Relaxed structures from a DFT study of the Cu adatom on fcc Cu(311)

They can include metastable forms and reference structures, such as a clean host or a free molecule. Learned potentials proposed many of the starting structures, and made any amorphous part.

The clean face (Cu9), relaxed in r2SCAN with the first 4 atoms held:
9
Lattice="2.5284 0 0 1.2642 4.1928 0 0 0 24" pbc="T T F"
Cu 2.528 1.525 6.5
Cu 1.264 3.43 7.578
Cu 1.264 1.143 8.656
Cu 2.528 3.049 9.734
Cu 2.528 0.772 10.808
Cu 1.264 2.685 11.898
Cu 1.264 0.418 12.956
Cu 2.528 2.297 14.091
Cu 2.528 0.012 15.01

A slab (Cu108), relaxed in r2SCAN with the first 48 atoms held:
108
Lattice="7.5851 8.3857 0 -7.5851 8.3857 0 0 0 24" pbc="T T F"
Cu 0 1.525 6.5
Cu -3.793 5.718 6.5
Cu -1.264 5.718 6.5
Cu 1.264 5.718 6.5
Cu 3.793 5.718 6.5
Cu -5.057 9.91 6.5
Cu -2.528 9.91 6.5
Cu 0 9.91 6.5
Cu 2.528 9.91 6.5
Cu 5.057 9.91 6.5
Cu -1.264 14.103 6.5
Cu 1.264 14.103 6.5
Cu -1.264 3.43 7.578
Cu 1.264 3.431 7.578
Cu -5.057 7.623 7.578
Cu -2.528 7.623 7.578
Cu 0 7.623 7.578
Cu 2.528 7.623 7.578
Cu 5.057 7.623 7.578
Cu -3.793 11.816 7.578
Cu -1.264 11.816 7.578
Cu 1.264 11.816 7.578
Cu 3.793 11.816 7.578
Cu 0 16.009 7.578
Cu -2.528 5.336 8.656
Cu 0 5.336 8.656
Cu 2.528 5.336 8.656
Cu -6.321 9.529 8.656
Cu -3.793 9.529 8.656
Cu -1.264 9.529 8.656
Cu 1.264 9.529 8.656
Cu 3.793 9.529 8.656
Cu 6.321 9.529 8.656
Cu -2.528 13.722 8.656
Cu 0 13.722 8.656
Cu 2.528 13.722 8.656
Cu -2.528 3.049 9.734
Cu 0 3.049 9.734
Cu 2.528 3.049 9.734
Cu -6.321 7.242 9.734
Cu -3.793 7.242 9.734
Cu -1.264 7.242 9.734
Cu 1.264 7.242 9.734
Cu 3.793 7.242 9.734
Cu 6.321 7.242 9.734
Cu -2.528 11.435 9.734
Cu 0 11.435 9.734
Cu 2.528 11.435 9.734
Cu 0 0.771 10.809
Cu -3.793 4.964 10.809
Cu -1.264 4.964 10.809
Cu 1.264 4.964 10.809
Cu 3.793 4.964 10.809
Cu -5.057 9.156 10.809
Cu -2.528 9.156 10.809
Cu 0 9.156 10.809
Cu 2.528 9.156 10.809
Cu 5.057 9.156 10.809
Cu -1.264 13.349 10.809
Cu 1.264 13.349 10.809
Cu -1.264 2.682 11.898
Cu 1.264 2.682 11.898
Cu -5.057 6.875 11.898
Cu -2.528 6.875 11.898
Cu 0 6.875 11.898
Cu 2.528 6.875 11.898
Cu 5.057 6.875 11.898
Cu -3.793 11.068 11.898
Cu -1.264 11.068 11.898
Cu 1.264 11.068 11.898
Cu 3.793 11.068 11.898
Cu 0 15.261 11.898
Cu -2.528 4.607 12.958
Cu 0 4.607 12.958
Cu 2.528 4.607 12.958
Cu -6.321 8.8 12.958
Cu -3.793 8.8 12.958
Cu -1.264 8.8 12.958
Cu 1.264 8.8 12.958
Cu 3.793 8.8 12.958
Cu 6.321 8.8 12.958
Cu -2.528 12.993 12.958
Cu 0 12.993 12.958
Cu 2.528 12.993 12.958
Cu 0 2.293 14.092
Cu -3.793 6.486 14.092
Cu -1.264 6.486 14.092
Cu 1.264 6.486 14.092
Cu 3.793 6.486 14.092
Cu -5.057 10.679 14.092
Cu -2.528 10.679 14.092
Cu 0 10.679 14.092
Cu 2.528 10.679 14.092
Cu 5.057 10.679 14.092
Cu -1.264 14.872 14.092
Cu 1.264 14.872 14.092
Cu 0 0.007 15.012
Cu -3.793 4.2 15.012
Cu -1.264 4.2 15.012
Cu 1.264 4.2 15.012
Cu 3.793 4.2 15.012
Cu -5.057 8.393 15.012
Cu -2.528 8.393 15.012
Cu 0 8.393 15.012
Cu 2.528 8.393 15.012
Cu 5.057 8.393 15.012
Cu -1.264 12.586 15.012
Cu 1.264 12.586 15.012

A slab (Cu109), relaxed in r2SCAN with the first 48 atoms held:
109
Lattice="7.5851 8.3857 0 -7.5851 8.3857 0 0 0 24" pbc="T T F"
Cu 0 1.525 6.5
Cu -3.793 5.718 6.5
Cu -1.264 5.718 6.5
Cu 1.264 5.718 6.5
Cu 3.793 5.718 6.5
Cu -5.057 9.91 6.5
Cu -2.528 9.91 6.5
Cu 0 9.91 6.5
Cu 2.528 9.91 6.5
Cu 5.057 9.91 6.5
Cu -1.264 14.103 6.5
Cu 1.264 14.103 6.5
Cu -1.264 3.43 7.578
Cu 1.264 3.431 7.578
Cu -5.057 7.623 7.578
Cu -2.528 7.623 7.578
Cu 0 7.623 7.578
Cu 2.528 7.623 7.578
Cu 5.057 7.623 7.578
Cu -3.793 11.816 7.578
Cu -1.264 11.816 7.578
Cu 1.264 11.816 7.578
Cu 3.793 11.816 7.578
Cu 0 16.009 7.578
Cu -2.528 5.336 8.656
Cu 0 5.336 8.656
Cu 2.528 5.336 8.656
Cu -6.321 9.529 8.656
Cu -3.793 9.529 8.656
Cu -1.264 9.529 8.656
Cu 1.264 9.529 8.656
Cu 3.793 9.529 8.656
Cu 6.321 9.529 8.656
Cu -2.528 13.722 8.656
Cu 0 13.722 8.656
Cu 2.528 13.722 8.656
Cu -2.528 3.049 9.734
Cu 0 3.049 9.734
Cu 2.528 3.049 9.734
Cu -6.321 7.242 9.734
Cu -3.793 7.242 9.734
Cu -1.264 7.242 9.734
Cu 1.264 7.242 9.734
Cu 3.793 7.242 9.734
Cu 6.321 7.242 9.734
Cu -2.528 11.435 9.734
Cu 0 11.435 9.734
Cu 2.528 11.435 9.734
Cu -0.003 0.77 10.804
Cu -3.791 4.961 10.811
Cu -1.265 4.962 10.806
Cu 1.264 4.965 10.805
Cu 3.794 4.962 10.807
Cu -5.054 9.155 10.804
Cu -2.525 9.153 10.805
Cu 0.001 9.154 10.809
Cu 2.528 9.154 10.809
Cu 5.053 9.154 10.805
Cu -1.266 13.346 10.812
Cu 1.264 13.348 10.809
Cu -1.268 2.68 11.896
Cu 1.264 2.683 11.894
Cu -5.056 6.87 11.901
Cu -2.526 6.869 11.9
Cu 0.001 6.873 11.901
Cu 2.528 6.874 11.901
Cu 5.055 6.869 11.9
Cu -3.789 11.066 11.896
Cu -1.261 11.065 11.896
Cu 1.264 11.065 11.899
Cu 3.789 11.066 11.897
Cu -0.001 15.256 11.901
Cu -6.321 8.786 12.942
Cu -2.524 4.604 12.968
Cu 0.002 4.612 12.958
Cu 2.527 4.612 12.958
Cu -3.79 8.787 12.954
Cu -1.262 8.795 12.959
Cu 1.264 8.797 12.961
Cu 3.79 8.795 12.96
Cu 6.319 8.787 12.955
Cu -2.533 12.989 12.968
Cu -0.001 12.99 12.962
Cu 2.529 12.991 12.961
Cu -0.043 2.301 14.051
Cu -3.801 6.493 14.098
Cu -1.266 6.479 14.099
Cu 1.264 6.473 14.102
Cu 3.795 6.478 14.099
Cu -5.013 10.688 14.052
Cu -2.508 10.678 14.087
Cu 0.004 10.679 14.094
Cu 2.525 10.679 14.095
Cu 5.037 10.678 14.088
Cu -1.256 14.878 14.098
Cu 1.264 14.88 14.095
Cu -3.793 4.205 15.017
Cu -1.26 4.189 15.034
Cu 1.264 4.175 15.041
Cu 3.789 4.19 15.034
Cu -2.528 8.389 15.013
Cu 0.001 8.387 15.013
Cu 2.528 8.386 15.013
Cu 5.056 8.389 15.014
Cu -1.263 12.59 15.017
Cu 1.265 12.591 15.016
Cu -0.001 0.024 15.052
Cu -5.056 8.409 15.053
Cu 1.264 1.905 16

A slab (Cu109), relaxed in r2SCAN with the first 48 atoms held:
109
Lattice="7.5851 8.3857 0 -7.5851 8.3857 0 0 0 24" pbc="T T F"
Cu 0 1.525 6.5
Cu -3.793 5.718 6.5
Cu -1.264 5.718 6.5
Cu 1.264 5.718 6.5
Cu 3.793 5.718 6.5
Cu -5.057 9.91 6.5
Cu -2.528 9.91 6.5
Cu 0 9.91 6.5
Cu 2.528 9.91 6.5
Cu 5.057 9.91 6.5
Cu -1.264 14.103 6.5
Cu 1.264 14.103 6.5
Cu -1.264 3.43 7.578
Cu 1.264 3.431 7.578
Cu -5.057 7.623 7.578
Cu -2.528 7.623 7.578
Cu 0 7.623 7.578
Cu 2.528 7.623 7.578
Cu 5.057 7.623 7.578
Cu -3.793 11.816 7.578
Cu -1.264 11.816 7.578
Cu 1.264 11.816 7.578
Cu 3.793 11.816 7.578
Cu 0 16.009 7.578
Cu -2.528 5.336 8.656
Cu 0 5.336 8.656
Cu 2.528 5.336 8.656
Cu -6.321 9.529 8.656
Cu -3.793 9.529 8.656
Cu -1.264 9.529 8.656
Cu 1.264 9.529 8.656
Cu 3.793 9.529 8.656
Cu 6.321 9.529 8.656
Cu -2.528 13.722 8.656
Cu 0 13.722 8.656
Cu 2.528 13.722 8.656
Cu -2.528 3.049 9.734
Cu 0 3.049 9.734
Cu 2.528 3.049 9.734
Cu -6.321 7.242 9.734
Cu -3.793 7.242 9.734
Cu -1.264 7.242 9.734
Cu 1.264 7.242 9.734
Cu 3.793 7.242 9.734
Cu 6.321 7.242 9.734
Cu -2.528 11.435 9.734
Cu 0 11.435 9.734
Cu 2.528 11.435 9.734
Cu -0.003 0.768 10.806
Cu -3.793 4.962 10.809
Cu -1.263 4.961 10.812
Cu 1.263 4.962 10.807
Cu 3.793 4.965 10.805
Cu -5.06 9.155 10.804
Cu -2.525 9.155 10.805
Cu 0.003 9.153 10.806
Cu 2.529 9.154 10.809
Cu 5.056 9.154 10.809
Cu -1.263 13.348 10.807
Cu 1.263 13.346 10.812
Cu -1.267 2.68 11.896
Cu 1.261 2.68 11.896
Cu -5.058 6.87 11.901
Cu -2.527 6.87 11.901
Cu 0.002 6.869 11.9
Cu 2.529 6.873 11.901
Cu 5.056 6.873 11.901
Cu -3.793 11.068 11.894
Cu -1.261 11.065 11.896
Cu 1.267 11.065 11.896
Cu 3.792 11.065 11.899
Cu -0.002 15.254 11.9
Cu -3.793 8.785 12.943
Cu -2.528 4.605 12.961
Cu 0.005 4.603 12.968
Cu 2.53 4.611 12.958
Cu -6.323 8.787 12.954
Cu -1.262 8.787 12.955
Cu 1.266 8.795 12.959
Cu 3.792 8.797 12.96
Cu 6.319 8.795 12.959
Cu -2.53 12.996 12.958
Cu -0.005 12.989 12.968
Cu 2.528 12.991 12.961
Cu -0.019 2.292 14.087
Cu -3.793 6.495 14.096
Cu -1.273 6.493 14.098
Cu 1.262 6.478 14.099
Cu 3.792 6.472 14.102
Cu -5.101 10.687 14.052
Cu -2.485 10.687 14.052
Cu 0.019 10.677 14.087
Cu 2.532 10.678 14.094
Cu 5.053 10.678 14.094
Cu -1.262 14.864 14.099
Cu 1.273 14.878 14.098
Cu -0.001 0.004 15.014
Cu -3.793 4.205 15.016
Cu -1.265 4.204 15.017
Cu 1.268 4.189 15.035
Cu 0.001 8.389 15.014
Cu 2.529 8.386 15.013
Cu 5.056 8.386 15.013
Cu -3.793 12.561 15.041
Cu -1.269 12.575 15.035
Cu 1.265 12.59 15.017
Cu -5.058 8.409 15.053
Cu -2.528 8.409 15.053
Cu -3.793 10.291 16.002

The clean face (Cu11), relaxed in r2SCAN with the first 6 atoms held:
11
Lattice="2.5284 0 0 1.2642 4.1928 0 0 0 26" pbc="T T F"
Cu 1.264 1.906 6.5
Cu 2.528 3.812 7.578
Cu 2.528 1.525 8.656
Cu 1.264 3.43 9.734
Cu 1.264 1.143 10.812
Cu 2.528 3.049 11.891
Cu 2.528 0.767 12.968
Cu 1.264 2.678 14.052
Cu 1.264 0.41 15.117
Cu 2.528 2.291 16.247
Cu 2.528 0.004 17.169

A slab (Cu165), relaxed in r2SCAN with the first 90 atoms held:
165
Lattice="-6.3209 12.5785 0 -12.6418 0 0 0 0 26" pbc="T T F"
Cu -11.378 1.906 6.5
Cu -8.849 1.906 6.5
Cu -6.321 1.906 6.5
Cu -3.793 1.906 6.5
Cu -1.264 1.906 6.5
Cu -15.17 6.099 6.5
Cu -12.642 6.099 6.5
Cu -10.114 6.099 6.5
Cu -7.585 6.099 6.5
Cu -5.057 6.099 6.5
Cu -16.434 10.292 6.5
Cu -13.906 10.292 6.5
Cu -11.378 10.292 6.5
Cu -8.849 10.292 6.5
Cu -6.321 10.292 6.5
Cu -12.642 3.812 7.578
Cu -10.114 3.812 7.578
Cu -7.585 3.812 7.578
Cu -5.057 3.812 7.578
Cu -2.528 3.812 7.578
Cu -16.434 8.005 7.578
Cu -13.906 8.005 7.578
Cu -11.378 8.005 7.578
Cu -8.849 8.005 7.578
Cu -6.321 8.005 7.578
Cu -17.699 12.197 7.578
Cu -15.17 12.197 7.578
Cu -12.642 12.197 7.578
Cu -10.114 12.197 7.578
Cu -7.585 12.197 7.578
Cu -12.642 1.525 8.656
Cu -10.114 1.525 8.656
Cu -7.585 1.525 8.656
Cu -5.057 1.525 8.656
Cu -2.528 1.525 8.656
Cu -13.906 5.718 8.656
Cu -11.378 5.718 8.656
Cu -8.849 5.718 8.656
Cu -6.321 5.718 8.656
Cu -3.793 5.718 8.656
Cu -15.17 9.91 8.656
Cu -12.642 9.91 8.656
Cu -10.114 9.91 8.656
Cu -7.585 9.91 8.656
Cu -5.057 9.91 8.656
Cu -13.906 3.43 9.734
Cu -11.378 3.43 9.734
Cu -8.849 3.43 9.734
Cu -6.321 3.43 9.734
Cu -3.793 3.43 9.734
Cu -15.17 7.623 9.734
Cu -12.642 7.623 9.734
Cu -10.114 7.623 9.734
Cu -7.585 7.623 9.734
Cu -5.057 7.623 9.734
Cu -16.434 11.816 9.734
Cu -13.906 11.816 9.734
Cu -11.378 11.816 9.734
Cu -8.849 11.816 9.734
Cu -6.321 11.816 9.734
Cu -11.378 1.143 10.812
Cu -8.849 1.143 10.812
Cu -6.321 1.143 10.812
Cu -3.793 1.143 10.812
Cu -1.264 1.143 10.812
Cu -15.17 5.336 10.812
Cu -12.642 5.336 10.812
Cu -10.114 5.336 10.812
Cu -7.585 5.336 10.812
Cu -5.057 5.336 10.812
Cu -16.434 9.529 10.812
Cu -13.906 9.529 10.812
Cu -11.378 9.529 10.812
Cu -8.849 9.529 10.812
Cu -6.321 9.529 10.812
Cu -12.642 3.049 11.89
Cu -10.114 3.049 11.89
Cu -7.585 3.049 11.89
Cu -5.057 3.049 11.89
Cu -2.528 3.049 11.89
Cu -13.906 7.242 11.89
Cu -11.378 7.242 11.89
Cu -8.849 7.242 11.89
Cu -6.321 7.242 11.89
Cu -3.793 7.242 11.89
Cu -17.699 11.435 11.89
Cu -15.17 11.435 11.89
Cu -12.642 11.435 11.89
Cu -10.114 11.435 11.89
Cu -7.585 11.435 11.89
Cu -12.642 0.763 12.959
Cu -10.114 0.763 12.959
Cu -7.585 0.763 12.959
Cu -5.057 0.763 12.959
Cu -2.528 0.763 12.959
Cu -13.906 4.956 12.959
Cu -11.378 4.956 12.959
Cu -8.849 4.956 12.959
Cu -6.321 4.956 12.959
Cu -3.793 4.956 12.959
Cu -15.17 9.149 12.959
Cu -12.642 9.149 12.959
Cu -10.114 9.149 12.959
Cu -7.585 9.149 12.959
Cu -5.057 9.149 12.959
Cu -13.906 2.672 14.044
Cu -11.378 2.672 14.044
Cu -8.849 2.672 14.044
Cu -6.321 2.672 14.044
Cu -3.793 2.672 14.044
Cu -15.17 6.864 14.044
Cu -12.642 6.864 14.044
Cu -10.114 6.864 14.044
Cu -7.585 6.864 14.044
Cu -5.057 6.864 14.044
Cu -16.434 11.057 14.044
Cu -13.906 11.057 14.044
Cu -11.378 11.057 14.044
Cu -8.849 11.057 14.044
Cu -6.321 11.057 14.044
Cu -11.378 0.405 15.104
Cu -8.849 0.405 15.104
Cu -6.321 0.405 15.104
Cu -3.793 0.405 15.104
Cu -1.264 0.405 15.104
Cu -12.642 4.597 15.104
Cu -10.114 4.597 15.104
Cu -7.585 4.597 15.104
Cu -5.057 4.597 15.104
Cu -2.528 4.597 15.104
Cu -16.434 8.79 15.104
Cu -13.906 8.79 15.104
Cu -11.378 8.79 15.104
Cu -8.849 8.79 15.104
Cu -6.321 8.79 15.104
Cu -12.642 2.284 16.233
Cu -10.114 2.284 16.233
Cu -7.585 2.284 16.233
Cu -5.057 2.284 16.233
Cu -2.528 2.284 16.233
Cu -13.906 6.477 16.233
Cu -11.378 6.477 16.233
Cu -8.849 6.477 16.233
Cu -6.321 6.477 16.233
Cu -3.793 6.477 16.233
Cu -17.699 10.67 16.233
Cu -15.17 10.67 16.233
Cu -12.642 10.67 16.233
Cu -10.114 10.67 16.233
Cu -7.585 10.67 16.233
Cu -13.906 4.191 17.155
Cu -11.378 4.191 17.155
Cu -8.849 4.191 17.155
Cu -6.321 4.191 17.155
Cu -3.793 4.191 17.155
Cu -15.17 8.384 17.155
Cu -12.642 8.384 17.155
Cu -10.114 8.384 17.155
Cu -7.585 8.384 17.155
Cu -5.057 8.384 17.155
Cu -16.434 12.577 17.155
Cu -13.906 12.577 17.155
Cu -11.378 12.577 17.155
Cu -8.849 12.577 17.155
Cu -6.321 12.577 17.155

A slab (Cu166), relaxed in r2SCAN with the first 90 atoms held:
166
Lattice="-6.3209 12.5785 0 -12.6418 0 0 0 0 26" pbc="T T F"
Cu -11.378 1.906 6.5
Cu -8.849 1.906 6.5
Cu -6.321 1.906 6.5
Cu -3.793 1.906 6.5
Cu -1.264 1.906 6.5
Cu -15.17 6.099 6.5
Cu -12.642 6.099 6.5
Cu -10.114 6.099 6.5
Cu -7.585 6.099 6.5
Cu -5.057 6.099 6.5
Cu -16.434 10.292 6.5
Cu -13.906 10.292 6.5
Cu -11.378 10.292 6.5
Cu -8.849 10.292 6.5
Cu -6.321 10.292 6.5
Cu -12.642 3.812 7.578
Cu -10.114 3.812 7.578
Cu -7.585 3.812 7.578
Cu -5.057 3.812 7.578
Cu -2.528 3.812 7.578
Cu -16.434 8.005 7.578
Cu -13.906 8.005 7.578
Cu -11.378 8.005 7.578
Cu -8.849 8.005 7.578
Cu -6.321 8.005 7.578
Cu -17.699 12.197 7.578
Cu -15.17 12.197 7.578
Cu -12.642 12.197 7.578
Cu -10.114 12.197 7.578
Cu -7.585 12.197 7.578
Cu -12.642 1.525 8.656
Cu -10.114 1.525 8.656
Cu -7.585 1.525 8.656
Cu -5.057 1.525 8.656
Cu -2.528 1.525 8.656
Cu -13.906 5.718 8.656
Cu -11.378 5.718 8.656
Cu -8.849 5.718 8.656
Cu -6.321 5.718 8.656
Cu -3.793 5.718 8.656
Cu -15.17 9.91 8.656
Cu -12.642 9.91 8.656
Cu -10.114 9.91 8.656
Cu -7.585 9.91 8.656
Cu -5.057 9.91 8.656
Cu -13.906 3.43 9.734
Cu -11.378 3.43 9.734
Cu -8.849 3.43 9.734
Cu -6.321 3.43 9.734
Cu -3.793 3.43 9.734
Cu -15.17 7.623 9.734
Cu -12.642 7.623 9.734
Cu -10.114 7.623 9.734
Cu -7.585 7.623 9.734
Cu -5.057 7.623 9.734
Cu -16.434 11.816 9.734
Cu -13.906 11.816 9.734
Cu -11.378 11.816 9.734
Cu -8.849 11.816 9.734
Cu -6.321 11.816 9.734
Cu -11.378 1.143 10.812
Cu -8.849 1.143 10.812
Cu -6.321 1.143 10.812
Cu -3.793 1.143 10.812
Cu -1.264 1.143 10.812
Cu -15.17 5.336 10.812
Cu -12.642 5.336 10.812
Cu -10.114 5.336 10.812
Cu -7.585 5.336 10.812
Cu -5.057 5.336 10.812
Cu -16.434 9.529 10.812
Cu -13.906 9.529 10.812
Cu -11.378 9.529 10.812
Cu -8.849 9.529 10.812
Cu -6.321 9.529 10.812
Cu -12.642 3.049 11.89
Cu -10.114 3.049 11.89
Cu -7.585 3.049 11.89
Cu -5.057 3.049 11.89
Cu -2.528 3.049 11.89
Cu -13.906 7.242 11.89
Cu -11.378 7.242 11.89
Cu -8.849 7.242 11.89
Cu -6.321 7.242 11.89
Cu -3.793 7.242 11.89
Cu -17.699 11.435 11.89
Cu -15.17 11.435 11.89
Cu -12.642 11.435 11.89
Cu -10.114 11.435 11.89
Cu -7.585 11.435 11.89
Cu -12.64 0.763 12.963
Cu -10.114 0.764 12.959
Cu -7.585 0.765 12.956
Cu -5.056 0.764 12.958
Cu -2.53 0.763 12.963
Cu -13.906 4.955 12.96
Cu -11.378 4.954 12.959
Cu -8.849 4.955 12.96
Cu -6.321 4.955 12.96
Cu -3.792 4.954 12.959
Cu -15.172 9.149 12.955
Cu -12.64 9.149 12.955
Cu -10.112 9.148 12.957
Cu -7.585 9.148 12.96
Cu -5.059 9.148 12.957
Cu -13.906 2.672 14.046
Cu -11.377 2.67 14.047
Cu -8.849 2.672 14.048
Cu -6.321 2.672 14.048
Cu -3.793 2.67 14.047
Cu -15.171 6.862 14.045
Cu -12.641 6.862 14.045
Cu -10.113 6.861 14.044
Cu -7.585 6.863 14.046
Cu -5.057 6.861 14.044
Cu -16.436 11.057 14.045
Cu -13.906 11.057 14.042
Cu -11.376 11.057 14.045
Cu -8.847 11.058 14.042
Cu -6.323 11.058 14.042
Cu -11.371 0.403 15.114
Cu -8.847 0.409 15.105
Cu -6.324 0.409 15.105
Cu -3.799 0.403 15.114
Cu -1.264 0.406 15.108
Cu -12.642 4.598 15.107
Cu -10.115 4.597 15.107
Cu -7.585 4.597 15.107
Cu -5.055 4.598 15.107
Cu -2.528 4.598 15.107
Cu -16.433 8.78 15.101
Cu -13.906 8.777 15.09
Cu -11.379 8.78 15.102
Cu -8.85 8.788 15.103
Cu -6.321 8.788 15.103
Cu -12.642 2.288 16.235
Cu -10.114 2.28 16.239
Cu -7.585 2.271 16.242
Cu -5.056 2.28 16.239
Cu -2.528 2.288 16.235
Cu -13.906 6.489 16.235
Cu -11.387 6.488 16.237
Cu -8.852 6.475 16.236
Cu -6.319 6.475 16.236
Cu -3.783 6.488 16.237
Cu -17.715 10.671 16.229
Cu -15.212 10.681 16.199
Cu -12.601 10.681 16.2
Cu -10.097 10.671 16.229
Cu -7.585 10.673 16.234
Cu -12.642 0.004 17.161
Cu -2.528 0.004 17.161
Cu -13.906 4.198 17.158
Cu -11.376 4.195 17.157
Cu -8.848 4.186 17.155
Cu -6.322 4.186 17.155
Cu -3.794 4.195 17.157
Cu -15.17 8.406 17.199
Cu -12.642 8.406 17.199
Cu -10.113 8.385 17.157
Cu -7.585 8.384 17.153
Cu -5.057 8.385 17.156
Cu -16.429 12.57 17.178
Cu -13.906 12.554 17.188
Cu -11.382 12.571 17.178
Cu -13.906 10.285 18.154

A slab (Cu166), relaxed in r2SCAN with the first 90 atoms held:
166
Lattice="-6.3209 12.5785 0 -12.6418 0 0 0 0 26" pbc="T T F"
Cu -11.378 1.906 6.5
Cu -8.849 1.906 6.5
Cu -6.321 1.906 6.5
Cu -3.793 1.906 6.5
Cu -1.264 1.906 6.5
Cu -15.17 6.099 6.5
Cu -12.642 6.099 6.5
Cu -10.114 6.099 6.5
Cu -7.585 6.099 6.5
Cu -5.057 6.099 6.5
Cu -16.434 10.292 6.5
Cu -13.906 10.292 6.5
Cu -11.378 10.292 6.5
Cu -8.849 10.292 6.5
Cu -6.321 10.292 6.5
Cu -12.642 3.812 7.578
Cu -10.114 3.812 7.578
Cu -7.585 3.812 7.578
Cu -5.057 3.812 7.578
Cu -2.528 3.812 7.578
Cu -16.434 8.005 7.578
Cu -13.906 8.005 7.578
Cu -11.378 8.005 7.578
Cu -8.849 8.005 7.578
Cu -6.321 8.005 7.578
Cu -17.699 12.197 7.578
Cu -15.17 12.197 7.578
Cu -12.642 12.197 7.578
Cu -10.114 12.197 7.578
Cu -7.585 12.197 7.578
Cu -12.642 1.525 8.656
Cu -10.114 1.525 8.656
Cu -7.585 1.525 8.656
Cu -5.057 1.525 8.656
Cu -2.528 1.525 8.656
Cu -13.906 5.718 8.656
Cu -11.378 5.718 8.656
Cu -8.849 5.718 8.656
Cu -6.321 5.718 8.656
Cu -3.793 5.718 8.656
Cu -15.17 9.91 8.656
Cu -12.642 9.91 8.656
Cu -10.114 9.91 8.656
Cu -7.585 9.91 8.656
Cu -5.057 9.91 8.656
Cu -13.906 3.43 9.734
Cu -11.378 3.43 9.734
Cu -8.849 3.43 9.734
Cu -6.321 3.43 9.734
Cu -3.793 3.43 9.734
Cu -15.17 7.623 9.734
Cu -12.642 7.623 9.734
Cu -10.114 7.623 9.734
Cu -7.585 7.623 9.734
Cu -5.057 7.623 9.734
Cu -16.434 11.816 9.734
Cu -13.906 11.816 9.734
Cu -11.378 11.816 9.734
Cu -8.849 11.816 9.734
Cu -6.321 11.816 9.734
Cu -11.378 1.143 10.812
Cu -8.849 1.143 10.812
Cu -6.321 1.143 10.812
Cu -3.793 1.143 10.812
Cu -1.264 1.143 10.812
Cu -15.17 5.336 10.812
Cu -12.642 5.336 10.812
Cu -10.114 5.336 10.812
Cu -7.585 5.336 10.812
Cu -5.057 5.336 10.812
Cu -16.434 9.529 10.812
Cu -13.906 9.529 10.812
Cu -11.378 9.529 10.812
Cu -8.849 9.529 10.812
Cu -6.321 9.529 10.812
Cu -12.642 3.049 11.89
Cu -10.114 3.049 11.89
Cu -7.585 3.049 11.89
Cu -5.057 3.049 11.89
Cu -2.528 3.049 11.89
Cu -13.906 7.242 11.89
Cu -11.378 7.242 11.89
Cu -8.849 7.242 11.89
Cu -6.321 7.242 11.89
Cu -3.793 7.242 11.89
Cu -17.699 11.435 11.89
Cu -15.17 11.435 11.89
Cu -12.642 11.435 11.89
Cu -10.114 11.435 11.89
Cu -7.585 11.435 11.89
Cu -12.644 0.764 12.955
Cu -10.112 0.764 12.955
Cu -7.583 0.762 12.956
Cu -5.057 0.762 12.959
Cu -2.53 0.762 12.956
Cu -13.907 4.956 12.958
Cu -11.378 4.958 12.956
Cu -8.849 4.956 12.958
Cu -6.322 4.955 12.963
Cu -3.791 4.955 12.963
Cu -15.17 9.147 12.959
Cu -12.642 9.148 12.96
Cu -10.114 9.148 12.96
Cu -7.585 9.147 12.959
Cu -5.057 9.148 12.959
Cu -13.907 2.671 14.044
Cu -11.378 2.671 14.041
Cu -8.848 2.671 14.044
Cu -6.319 2.672 14.041
Cu -3.794 2.672 14.041
Cu -15.17 6.863 14.046
Cu -12.642 6.865 14.047
Cu -10.113 6.865 14.047
Cu -7.586 6.863 14.046
Cu -5.057 6.865 14.045
Cu -16.434 11.054 14.044
Cu -13.905 11.054 14.044
Cu -11.378 11.055 14.046
Cu -8.85 11.054 14.044
Cu -6.322 11.054 14.044
Cu -11.378 0.391 15.089
Cu -8.851 0.394 15.101
Cu -6.321 0.402 15.102
Cu -3.792 0.402 15.102
Cu -1.263 0.394 15.101
Cu -12.639 4.601 15.104
Cu -10.116 4.601 15.104
Cu -7.591 4.595 15.113
Cu -5.057 4.598 15.107
Cu -2.522 4.595 15.113
Cu -16.435 8.791 15.106
Cu -13.907 8.79 15.106
Cu -11.378 8.789 15.106
Cu -8.848 8.79 15.106
Cu -6.321 8.791 15.106
Cu -12.683 2.294 16.199
Cu -10.072 2.294 16.199
Cu -7.569 2.285 16.228
Cu -5.057 2.286 16.233
Cu -2.545 2.285 16.228
Cu -13.906 6.472 16.238
Cu -11.378 6.463 16.241
Cu -8.849 6.472 16.238
Cu -6.321 6.48 16.234
Cu -3.793 6.48 16.234
Cu -17.699 10.681 16.234
Cu -15.18 10.68 16.236
Cu -12.644 10.667 16.235
Cu -10.111 10.667 16.235
Cu -7.575 10.68 16.236
Cu -12.642 0.019 17.197
Cu -10.113 0.019 17.197
Cu -13.901 4.184 17.177
Cu -11.378 4.168 17.186
Cu -8.854 4.184 17.177
Cu -6.321 4.196 17.159
Cu -3.793 4.196 17.159
Cu -15.169 8.387 17.155
Cu -12.64 8.378 17.154
Cu -10.115 8.378 17.154
Cu -7.587 8.387 17.155
Cu -5.057 8.39 17.156
Cu -13.906 12.577 17.154
Cu -11.378 12.576 17.151
Cu -8.85 12.577 17.155
Cu -11.378 1.899 18.152
